Relaxed structures from a DFT study of an O vacancy near the interface of amorphous Al2O3 on amorphous In3GaZn2O8

They can include metastable forms and reference structures, such as a clean host or a free molecule. Learned potentials proposed many of the starting structures, and made any amorphous part.

A periodic cell (Al52Ga10In30O157Zn20, charge +2), relaxed in r2SCAN:
269
Lattice="11 0 0 0 11 0 0 0 26.1985" pbc="T T T"
O 0.329 10.076 0.221
O 7.528 9.477 0.264
In 8.25 3.521 0.385
In 2.564 3.776 0.623
O 5.552 7.171 0.624
Zn 6.887 0.237 0.772
Zn 3.591 0.357 0.772
O 9.238 5.184 1.014
Ga 5.746 5.288 1.028
O 5.993 3.225 1.143
In 3.481 7.467 1.085
In 9.389 9.11 1.08
O 1.329 7.745 1.169
O 3.868 5.234 1.414
In 0.096 6.051 1.419
Zn 0.067 2.487 1.591
O 9.208 2.247 1.702
O 3.29 9.685 1.729
O 3.321 2.068 1.911
Zn 1.357 9.71 1.946
O 1.062 4.02 2.282
O 5.847 0.135 2.435
O 9.463 7.511 2.445
O 0.89 0.835 2.507
O 8.887 10.513 2.596
Zn 8.474 5.742 2.703
In 5.359 2.154 2.771
O 6.54 5.647 2.759
O 3.965 7.285 3.157
Ga 10.384 0.146 3.43
Ga 2.348 1.569 3.44
Zn 4.16 5.215 3.399
Zn 8.914 2.77 3.51
In 4.323 9.475 3.542
O 0.59 6.551 3.655
O 0.284 9.486 3.66
O 7.205 2.007 3.897
O 9.473 4.538 4.024
In 7.307 10.721 4.099
O 4.721 3.54 4.21
Ga 10.226 7.782 4.151
O 6.198 8.945 4.166
O 3.466 0.336 4.277
In 0.679 4.473 4.324
Zn 2.341 7.152 4.263
In 6.476 6.929 4.546
O 10.076 1.505 4.582
O 2.7 5.328 4.836
O 1.799 2.591 4.883
O 8.587 7.174 5.069
O 3.019 8.699 5.246
Zn 1.264 9.525 5.366
In 6.372 2.91 5.578
O 6.889 5.014 5.651
O 8.741 10.183 5.712
O 6.296 0.521 5.857
Zn 4.294 0.546 5.986
O 10.895 8.166 5.952
In 3.205 3.87 6.122
In 8.995 5.043 6.057
O 0.138 4.849 6.335
In 9.243 1.09 6.446
O 5.404 7.091 6.377
Zn 1.288 1.553 6.508
O 4.589 2.394 6.607
O 8.182 2.966 6.741
In 8.904 8.427 6.914
O 1.426 10.634 6.904
Zn 0.442 6.591 7.049
In 3.924 8.234 7.126
Zn 5.945 5.5 7.287
O 10.743 1.836 7.564
O 4.395 10.319 7.57
O 2.207 2.835 7.72
O 9.405 6.466 7.681
In 6.548 10.782 7.787
O 1.875 7.735 7.909
O 4.242 4.773 8.041
Ga 1.042 9.445 8.219
O 7.292 8.885 8.268
O 8.402 0.61 8.351
In 4.078 2.607 8.664
In 7.792 2.752 8.839
O 10.299 9.202 8.838
O 5.944 1.588 8.882
O 6.901 4.808 8.895
In 0.444 3.018 9.067
Zn 8.703 5.593 9.259
O 4.411 8.109 9.321
O 9.498 3.823 9.657
In 4.013 10.274 9.654
Zn 2.41 7.49 9.86
O 1.984 9.681 9.853
In 4.98 5.253 9.975
In 9.379 0.064 10.081
In 6.553 8.286 10.139
O 3.239 1.216 10.2
O 10.914 1.39 10.443
O 1.921 3.711 10.359
O 8.563 7.197 10.427
Ga 10.224 8.04 10.36
O 4.823 3.298 10.626
O 0.639 6.926 10.627
O 5.881 10.295 10.587
Zn 1.464 0.37 10.743
O 7.999 1.615 10.826
Zn 6.036 1.542 10.908
O 3.297 6.215 11.11
O 6.1 6.475 11.232
Ga 3.217 2.752 11.417
O 9.871 9.531 11.496
In 9.28 2.897 11.809
In 1.468 5.231 11.81
Zn 8.009 6.279 12.115
O 10.831 4.049 12.37
O 7.936 4.439 12.509
In 4.558 7.109 12.524
O 2.033 0.396 12.578
O 5.191 1.291 12.669
O 5.953 8.611 12.727
O 2.864 3.803 12.838
Zn 5.65 10.461 12.762
O 9.962 1.374 13.265
Ga 9.85 8.991 13.28
O 8.566 7.643 13.391
Ga 0.754 1.259 13.661
O 0.542 8.352 13.666
In 2.228 9.639 13.769
O 3.3 7.799 13.917
O 1.005 5.604 14.007
O 5.636 3.925 14.145
Al 10.966 4.192 14.108
Ga 5.84 2.078 14.201
Al 7.51 4.203 14.213
Zn 3.745 4.273 14.421
O 7.65 2.408 14.456
O 0.929 2.809 14.644
In 7.083 8.54 14.587
O 6.38 10.527 14.638
O 9.31 9.891 14.814
O 9.409 4.533 14.88
Al 0.696 7.064 14.882
O 0.94 10.92 14.88
In 9.085 1.05 15.209
O 7.224 5.716 15.263
O 3.977 5.823 15.756
O 10.139 7.241 15.763
O 2.972 9.466 15.754
O 5.188 1.588 15.916
Al 8.919 5.945 15.88
Al 3.56 7.711 15.856
O 5.549 7.713 15.891
O 2.984 3.551 16.224
O 1.86 6.94 16.17
Al 6.107 0.088 16.286
Al 5.702 5.868 16.314
Al 9.715 8.938 16.312
Al 1.153 2.636 16.433
Al 1.71 10.538 16.444
O 10.329 2.091 16.632
Al 2.289 5.225 16.641
O 8.021 8.453 16.612
O 7.786 0.396 16.802
O 2.017 1.195 16.939
O 0.607 4.317 16.938
Al 4.486 2.875 16.968
O 5.672 4.205 17.149
O 0.183 9.675 17.055
Al 9.708 3.563 17.413
O 8.822 5.14 17.441
O 5.432 9.858 17.357
Al 6.474 8.282 17.479
O 7.963 2.883 17.821
O 3.785 7.787 17.831
O 6.55 6.421 17.914
Al 7.198 4.473 18.072
O 2.51 10.275 18.246
Al 4.03 9.44 18.347
Al 7.856 1.232 18.362
O 2.489 5.335 18.396
O 4.154 2.08 18.478
Al 2.48 1.19 18.765
Al 0.758 9.625 18.781
O 1.367 2.624 18.87
Al 2.665 6.983 18.947
Al 1.091 4.406 19.124
O 6.398 0.613 19.16
O 10.117 3.511 19.182
O 1.279 8.001 19.205
O 6.755 8.563 19.23
O 9.271 0.916 19.384
O 10.983 5.761 19.445
O 10.102 9.11 19.386
O 0.728 0.25 19.607
Al 10.825 1.892 19.591
Al 7.154 6.827 19.665
O 7.439 4.773 19.828
Al 10.602 7.444 19.945
Al 5.025 1.576 19.985
Al 9.374 5.051 19.975
O 8.864 6.818 20.019
O 4.469 9.397 20.131
Al 6.318 10.018 20.296
Al 9.42 10.402 20.313
O 3.3 0.917 20.421
O 3.399 6.801 20.533
O 1.81 4.36 20.909
O 5.886 6.424 20.859
O 5.878 2.865 20.965
O 7.902 10.248 21.083
O 0.375 1.954 21.322
Al 6.087 4.67 21.308
Al 4.78 7.798 21.286
O 5.513 0.397 21.397
Al 0.886 0.238 21.523
Al 3.729 10.504 21.499
O 2.002 9.857 21.557
O 9.788 4.66 21.651
Al 2.913 5.543 21.66
O 0.084 7.44 21.655
O 10.334 10.473 21.796
O 6.112 8.817 21.962
Al 1.347 3.137 22.1
O 4.328 4.609 22.206
Al 6.465 1.703 22.297
Al 1.64 8.187 22.401
Al 0.074 5.778 22.553
O 3.576 8.315 22.568
O 8.13 2.29 22.686
Al 7.5 9.587 22.666
O 7.141 4.87 22.813
O 1.856 6.349 22.816
O 2.733 2.44 23.007
Al 8.76 4.073 22.969
O 0.625 4.093 23.34
O 3.927 10.932 23.31
O 0.979 0.455 23.464
Al 4.112 3.427 23.509
O 8.917 8.905 23.495
Al 10.379 10.007 23.472
O 6.992 0.098 23.581
O 5.552 2.404 23.685
O 9.806 5.891 23.82
Al 2.614 0.897 23.902
O 0.688 8.829 23.876
O 4.957 6.459 24.077
Al 6.504 5.775 24.218
Al 4.092 7.928 24.197
Al 8.489 1.487 24.258
Al 5.365 10.817 24.348
Al 9.204 7.382 24.439
O 9.786 0.326 24.608
O 9.303 3.363 24.593
O 7.507 7.116 24.849
O 5.34 9.111 24.817
Al 0.024 3.899 24.959
O 3.985 3.412 25.294
O 2.773 8.062 25.344
Al 0.493 0.632 25.375
O 2.313 0.653 25.581
Al 5.663 2.614 25.58
O 6.561 4.61 25.554
Al 0.982 8.421 25.63
O 7.423 1.794 25.658
O 5.155 0.782 25.832
O 0.431 2.371 25.845
O 10.225 7.771 25.825
Al 6.506 8.222 25.82
O 0.994 4.982 25.974

A periodic cell (Al52Ga10In30O157Zn20, charge +1, net moment 1 μB), relaxed in r2SCAN:
269
Lattice="11 0 0 0 11 0 0 0 26.1985" pbc="T T T"
O 0.335 10.075 0.211
O 7.533 9.48 0.253
In 8.238 3.529 0.397
In 2.564 3.767 0.63
O 5.543 7.174 0.613
Zn 6.906 0.246 0.772
Zn 3.601 0.353 0.775
O 9.239 5.19 1.001
Ga 5.741 5.29 1.028
O 5.99 3.219 1.138
In 3.473 7.467 1.085
In 9.391 9.108 1.079
O 1.321 7.743 1.158
O 3.865 5.233 1.408
In 0.102 6.04 1.43
Zn 0.062 2.469 1.602
O 9.201 2.251 1.699
O 3.289 9.68 1.725
O 3.317 2.063 1.905
Zn 1.356 9.713 1.946
O 1.058 4.008 2.276
O 5.853 0.136 2.418
O 9.465 7.507 2.433
O 0.888 0.823 2.514
O 8.888 10.521 2.579
O 6.545 5.646 2.742
Zn 8.479 5.739 2.702
In 5.357 2.148 2.774
O 3.953 7.279 3.152
Ga 10.378 0.131 3.449
Ga 2.35 1.563 3.444
Zn 4.156 5.214 3.401
Zn 8.908 2.763 3.516
In 4.315 9.465 3.549
O 0.591 6.539 3.639
O 0.282 9.474 3.651
O 7.2 2 3.9
O 9.474 4.534 4.014
Ga 10.224 7.769 4.146
O 6.201 8.934 4.138
In 7.304 10.716 4.099
O 4.726 3.542 4.2
O 3.493 0.344 4.264
In 0.679 4.46 4.325
Zn 2.336 7.145 4.277
In 6.474 6.919 4.544
O 10.081 1.511 4.578
O 2.693 5.318 4.827
O 1.802 2.588 4.881
O 8.585 7.165 5.053
O 3.01 8.705 5.239
Zn 1.249 9.514 5.372
In 6.364 2.904 5.585
O 6.889 5.009 5.645
O 8.782 10.178 5.662
O 6.301 0.502 5.865
O 10.894 8.145 5.937
Zn 4.292 0.537 5.995
In 3.199 3.885 6.145
In 8.994 5.031 6.057
O 0.139 4.845 6.328
O 5.357 7.062 6.34
In 9.237 1.079 6.444
Zn 1.282 1.555 6.511
O 4.577 2.388 6.6
O 8.181 2.96 6.732
In 8.907 8.428 6.902
O 1.394 10.634 6.899
Zn 0.435 6.582 7.064
In 3.916 8.234 7.133
Zn 5.942 5.505 7.285
O 10.73 1.855 7.552
O 4.374 10.32 7.582
O 2.199 2.833 7.725
O 9.403 6.458 7.67
In 6.527 10.78 7.814
O 1.862 7.733 7.908
O 4.238 4.759 8.032
O 7.27 8.86 8.214
Ga 1.031 9.446 8.226
O 8.397 0.6 8.347
In 4.071 2.596 8.669
In 7.794 2.753 8.834
O 10.283 9.19 8.829
O 5.946 1.6 8.88
O 6.899 4.81 8.888
In 0.438 3.014 9.071
Zn 8.7 5.597 9.256
O 4.406 8.092 9.31
O 9.495 3.827 9.661
In 4.006 10.252 9.683
Zn 2.407 7.491 9.866
O 1.961 9.675 9.861
In 4.976 5.253 9.975
In 9.356 0.055 10.096
In 6.559 8.272 10.11
O 3.235 1.209 10.195
O 10.896 1.387 10.443
O 1.914 3.694 10.371
O 8.572 7.191 10.428
Ga 10.23 8.036 10.36
O 4.814 3.297 10.635
O 0.641 6.916 10.632
O 5.907 10.286 10.572
Zn 1.453 0.37 10.742
O 7.992 1.625 10.83
Zn 6.031 1.556 10.908
O 3.297 6.211 11.111
O 6.104 6.475 11.236
Ga 3.21 2.731 11.43
O 9.89 9.524 11.505
In 9.284 2.905 11.801
In 1.474 5.228 11.81
Zn 7.996 6.284 12.115
O 10.828 4.063 12.38
O 7.947 4.442 12.534
In 4.556 7.099 12.535
O 2.046 0.445 12.573
O 5.188 1.294 12.673
Zn 5.63 10.456 12.747
O 2.86 3.799 12.846
O 5.94 8.61 12.754
O 9.965 1.389 13.274
Ga 9.862 8.979 13.283
O 8.574 7.633 13.409
Ga 0.76 1.274 13.659
O 0.557 8.363 13.687
In 2.259 9.65 13.744
O 3.292 7.782 13.939
O 1.012 5.602 14.035
Al 10.965 4.199 14.114
Ga 5.844 2.069 14.205
O 5.639 3.918 14.168
Al 7.51 4.199 14.229
Zn 3.75 4.282 14.415
O 7.65 2.407 14.48
In 7.083 8.551 14.581
O 6.389 10.544 14.638
O 0.924 2.818 14.659
O 9.317 9.892 14.815
O 9.42 4.525 14.919
Al 0.713 7.072 14.894
O 0.957 10.925 14.867
In 9.092 1.048 15.207
O 7.231 5.706 15.286
O 3.979 5.82 15.771
O 10.152 7.242 15.778
O 2.98 9.472 15.759
O 5.191 1.588 15.927
Al 8.925 5.952 15.893
Al 3.563 7.715 15.853
O 5.555 7.712 15.9
O 2.985 3.55 16.231
O 1.865 6.943 16.195
Al 6.116 0.091 16.287
Al 5.704 5.869 16.32
Al 9.72 8.94 16.309
Al 1.157 2.637 16.439
Al 1.714 10.54 16.431
O 10.333 2.088 16.645
Al 2.306 5.228 16.645
O 8.028 8.452 16.614
O 7.794 0.395 16.808
O 2.017 1.195 16.945
Al 4.488 2.877 16.971
O 0.617 4.313 16.979
O 0.188 9.682 17.053
O 5.67 4.209 17.165
Al 9.709 3.568 17.407
O 5.439 9.863 17.36
O 8.829 5.15 17.461
Al 6.478 8.284 17.477
O 7.966 2.89 17.82
O 3.793 7.79 17.837
O 6.554 6.422 17.922
Al 7.2 4.479 18.076
Al 4.033 9.444 18.341
O 2.513 10.28 18.254
Al 7.86 1.238 18.361
O 2.501 5.335 18.402
O 4.156 2.083 18.483
Al 2.485 1.191 18.765
Al 0.762 9.63 18.776
O 1.374 2.621 18.885
Al 2.666 6.987 18.943
Al 1.083 4.408 19.096
O 6.403 0.62 19.16
O 10.121 3.513 19.18
O 1.281 8.006 19.204
O 6.758 8.567 19.23
O 9.271 0.923 19.389
O 10.983 5.769 19.436
O 10.103 9.113 19.383
O 0.722 0.249 19.611
Al 10.827 1.895 19.592
Al 7.155 6.832 19.666
O 7.441 4.774 19.834
Al 10.604 7.448 19.94
Al 5.029 1.579 19.988
Al 9.377 5.054 19.964
O 8.865 6.822 20.022
O 4.471 9.401 20.129
Al 6.32 10.024 20.29
Al 9.425 10.407 20.311
O 3.3 0.92 20.425
O 3.397 6.808 20.534
O 1.799 4.369 20.908
O 5.885 6.426 20.857
O 5.882 2.865 20.969
O 7.904 10.251 21.078
O 0.372 1.955 21.326
Al 6.091 4.671 21.305
Al 4.78 7.802 21.283
O 5.515 0.399 21.393
Al 0.888 0.24 21.524
Al 3.731 10.505 21.496
O 9.794 4.661 21.639
O 2.003 9.858 21.554
Al 2.909 5.545 21.653
O 0.086 7.442 21.651
O 10.335 10.474 21.797
O 6.113 8.817 21.959
Al 1.342 3.144 22.096
O 4.326 4.61 22.198
Al 6.473 1.701 22.303
Al 1.64 8.19 22.397
Al 0.073 5.78 22.544
O 3.577 8.32 22.566
O 8.135 2.305 22.688
Al 7.497 9.595 22.662
O 7.141 4.879 22.812
O 1.855 6.351 22.814
O 2.73 2.448 23.004
Al 8.77 4.103 22.973
O 0.618 4.096 23.342
O 3.928 10.938 23.306
O 0.985 0.457 23.462
Al 4.112 3.432 23.505
O 8.912 8.91 23.489
Al 10.375 10.008 23.472
O 6.982 0.103 23.567
O 5.551 2.411 23.681
O 9.781 5.891 23.794
Al 2.619 0.905 23.901
O 0.686 8.831 23.87
O 4.95 6.458 24.066
Al 6.497 5.779 24.217
Al 4.09 7.93 24.195
Al 8.517 1.525 24.263
Al 5.365 10.818 24.345
Al 9.194 7.385 24.432
O 9.791 0.335 24.603
O 9.309 3.367 24.595
O 7.498 7.121 24.844
O 5.338 9.113 24.812
Al 0.032 3.887 24.967
O 3.982 3.413 25.289
O 2.769 8.062 25.338
Al 0.502 0.627 25.373
O 2.322 0.654 25.579
O 7.428 1.801 25.65
Al 5.662 2.612 25.577
O 6.557 4.614 25.551
Al 0.978 8.419 25.625
O 5.158 0.784 25.826
O 0.433 2.362 25.849
O 10.22 7.777 25.808
Al 6.503 8.227 25.821
O 0.997 4.979 25.972

A periodic cell (Al52Ga10In30O157Zn20, charge +1, net moment 1 μB), relaxed in r2SCAN:
269
Lattice="11 0 0 0 11 0 0 0 26.1985" pbc="T T T"
O 7.516 9.445 0.236
O 0.343 10.13 0.194
In 8.304 3.485 0.301
In 2.52 3.772 0.573
O 5.584 7.103 0.611
Zn 3.543 0.393 0.743
Zn 6.874 0.19 0.828
Ga 5.726 5.212 1.042
O 9.229 5.179 0.982
In 3.503 7.444 1.062
In 9.371 9.147 1.1
O 5.944 3.166 1.16
O 1.348 7.775 1.186
O 3.844 5.209 1.404
In 0.069 6.089 1.39
Zn 0.028 2.546 1.545
O 9.177 2.255 1.723
O 3.251 9.716 1.678
O 3.271 2.086 1.889
Zn 1.319 9.748 1.939
O 1.035 4.041 2.265
O 9.336 7.526 2.433
O 5.802 0.096 2.46
O 0.829 0.867 2.502
O 8.764 10.57 2.559
Zn 8.415 5.726 2.656
In 5.277 2.124 2.806
O 6.485 5.598 2.78
O 3.97 7.291 3.127
Ga 10.282 0.211 3.375
Ga 2.292 1.605 3.422
Zn 4.106 5.209 3.39
Zn 8.821 2.772 3.527
In 4.295 9.546 3.469
O 0.483 6.557 3.583
O 0.128 9.512 3.574
O 7.115 1.995 3.928
O 9.394 4.543 3.996
Zn 2.245 7.166 4.073
Ga 10.104 7.775 4.129
O 3.528 0.458 4.227
In 7.239 10.712 4.16
O 4.645 3.538 4.256
In 0.616 4.493 4.296
O 6.089 8.954 4.271
O 9.968 1.489 4.614
In 6.379 6.911 4.556
O 1.734 2.629 4.846
O 2.642 5.382 4.81
O 2.807 8.795 4.991
O 8.482 7.178 5.064
Zn 1.058 9.589 5.295
In 6.303 2.914 5.618
O 6.794 5.033 5.694
O 8.667 10.165 5.741
O 6.233 0.527 5.921
O 10.812 8.157 5.895
Zn 4.224 0.542 6.018
In 8.92 5.068 6.028
In 3.188 3.906 6.092
O 0.057 4.898 6.271
O 5.183 7.004 6.348
In 9.141 1.053 6.503
Zn 1.143 1.652 6.474
O 4.546 2.383 6.702
O 8.14 2.996 6.706
In 3.686 8.243 6.8
O 1.268 10.696 6.816
Zn 0.362 6.613 7.034
In 8.833 8.418 6.958
Zn 5.864 5.496 7.355
O 4.222 10.142 7.474
O 10.623 1.888 7.582
O 2.072 2.976 7.617
O 9.329 6.456 7.653
O 1.845 7.807 7.848
In 6.418 10.69 7.823
O 4.211 4.747 8.118
O 7.142 8.793 8.229
Ga 0.902 9.53 8.165
O 8.176 0.732 8.394
In 3.862 2.61 8.699
O 10.187 9.123 8.733
In 7.965 2.892 8.818
O 6.884 4.772 8.925
In 0.407 3.007 9.101
O 5.374 0.96 9.202
Zn 8.677 5.691 9.304
In 3.8 10.527 9.591
O 9.573 3.982 9.664
Zn 2.24 7.629 9.85
O 1.787 9.692 9.806
O 2.715 1.276 9.873
In 4.936 5.152 10.109
In 8.957 0.141 10.332
O 1.804 3.829 10.347
In 6.738 8.393 10.301
O 4.581 8.755 10.252
Ga 10.228 8.155 10.387
O 10.589 1.412 10.451
O 8.607 7.246 10.487
O 0.566 6.955 10.631
O 4.57 3.179 10.656
Zn 1.149 0.34 10.799
O 7.801 2.044 10.764
O 3.241 6.335 10.882
Zn 5.92 1.735 10.976
O 7.219 10.293 10.984
O 6.081 6.489 11.18
Ga 2.843 2.739 11.499
O 10.139 9.625 11.549
In 9.306 2.987 11.824
In 1.45 5.372 11.833
In 4.431 7.559 12.141
Zn 7.949 6.346 12.175
O 1.99 1.284 12.31
O 10.896 4.042 12.425
O 7.987 4.513 12.604
O 5.316 1.187 12.717
Zn 6.196 10.49 12.713
O 2.934 4.109 12.754
O 6.102 8.579 12.757
O 9.963 1.43 13.309
Ga 9.977 9.015 13.309
O 8.687 7.659 13.432
In 2.471 9.495 13.616
Ga 0.783 1.417 13.66
O 0.639 8.366 13.769
O 3.421 7.526 13.92
O 0.968 5.652 14.045
Ga 5.86 2.071 14.217
O 5.672 3.912 14.21
Al 10.979 4.231 14.158
Al 7.54 4.205 14.281
Zn 3.837 4.511 14.31
O 7.67 2.415 14.516
In 7.114 8.436 14.599
O 1.268 10.938 14.609
O 6.571 10.48 14.674
O 0.93 2.88 14.752
O 9.455 9.935 14.844
O 9.447 4.505 15.001
Al 0.751 7.084 14.964
In 9.105 1.058 15.237
O 7.281 5.712 15.337
O 3.055 9.371 15.701
Al 3.639 7.638 15.82
O 5.239 1.542 15.926
O 4.04 5.763 15.854
O 10.197 7.234 15.856
O 5.606 7.67 15.94
Al 8.973 5.946 15.963
O 1.933 6.892 16.224
Al 6.188 0.055 16.279
O 2.996 3.516 16.284
Al 9.764 8.946 16.311
Al 1.808 10.502 16.277
Al 5.757 5.837 16.374
Al 1.213 2.633 16.519
O 8.076 8.441 16.624
O 10.373 2.057 16.707
Al 2.373 5.187 16.677
O 7.843 0.38 16.849
O 2.041 1.127 16.888
Al 4.522 2.848 16.946
O 0.282 9.693 16.96
O 0.63 4.313 17.06
O 5.723 4.167 17.201
Al 9.758 3.559 17.433
O 5.501 9.845 17.368
O 8.869 5.138 17.529
Al 6.529 8.267 17.489
O 8.015 2.87 17.865
O 3.864 7.754 17.852
O 6.604 6.395 17.961
Al 7.243 4.447 18.117
O 2.583 10.243 18.222
Al 4.091 9.409 18.331
Al 7.898 1.218 18.389
O 4.186 2.016 18.446
O 2.543 5.307 18.433
Al 2.517 1.119 18.711
Al 0.823 9.61 18.689
O 1.408 2.571 18.808
Al 2.706 6.969 18.925
Al 1.102 4.378 19.072
O 6.447 0.591 19.204
O 10.167 3.491 19.227
O 1.313 7.988 19.173
O 6.808 8.55 19.246
O 10.14 9.091 19.303
O 9.308 0.885 19.409
Al 10.869 1.851 19.549
O 0.022 5.741 19.496
O 0.777 0.208 19.568
Al 7.196 6.818 19.684
O 7.475 4.742 19.878
Al 10.65 7.438 19.928
Al 5.034 1.536 19.953
Al 9.412 5.041 20.007
O 8.903 6.813 20.05
O 4.518 9.377 20.138
Al 6.361 9.994 20.308
Al 9.455 10.347 20.289
O 3.331 0.877 20.405
O 3.43 6.792 20.522
O 5.869 2.846 20.933
O 1.845 4.309 20.871
O 5.915 6.407 20.864
O 7.949 10.2 21.103
O 0.414 1.911 21.288
Al 6.092 4.657 21.29
Al 4.804 7.779 21.274
O 5.532 0.366 21.424
Al 0.923 0.197 21.468
Al 3.76 10.475 21.499
Al 2.938 5.503 21.605
O 0.127 7.432 21.646
O 2.044 9.83 21.562
O 9.749 4.676 21.725
O 10.388 10.405 21.761
O 6.146 8.774 21.972
Al 1.382 3.099 22.067
O 4.348 4.578 22.187
Al 6.408 1.713 22.252
Al 1.683 8.158 22.396
Al 0.142 5.765 22.547
O 3.617 8.289 22.571
O 8.103 2.141 22.687
Al 7.552 9.495 22.668
O 7.137 4.777 22.805
O 1.921 6.326 22.777
Al 8.694 3.871 22.893
O 2.768 2.392 22.965
O 0.692 4.076 23.297
O 3.93 10.891 23.331
O 0.971 0.422 23.455
Al 4.117 3.404 23.497
O 8.988 8.857 23.493
Al 10.453 9.99 23.454
O 5.557 2.368 23.68
O 7.015 10.964 23.651
Al 2.609 0.875 23.883
O 0.736 8.798 23.883
O 10.145 5.952 23.999
O 5.005 6.401 24.082
Al 8.32 1.205 24.228
Al 6.546 5.701 24.224
Al 4.11 7.854 24.191
Al 5.355 10.734 24.375
O 9.263 3.517 24.544
Al 9.296 7.366 24.479
O 9.774 0.287 24.579
O 7.577 7.045 24.825
O 5.346 9.033 24.826
Al 10.952 4.131 24.877
Al 0.454 0.722 25.349
O 3.985 3.396 25.276
O 2.792 8.022 25.339
O 2.278 0.775 25.569
Al 5.653 2.581 25.595
O 6.559 4.539 25.565
Al 1.006 8.443 25.645
O 7.421 1.741 25.659
O 5.148 0.738 25.833
O 0.336 2.477 25.793
Al 6.54 8.145 25.8
O 10.241 7.819 25.896
O 1.026 5.053 25.967
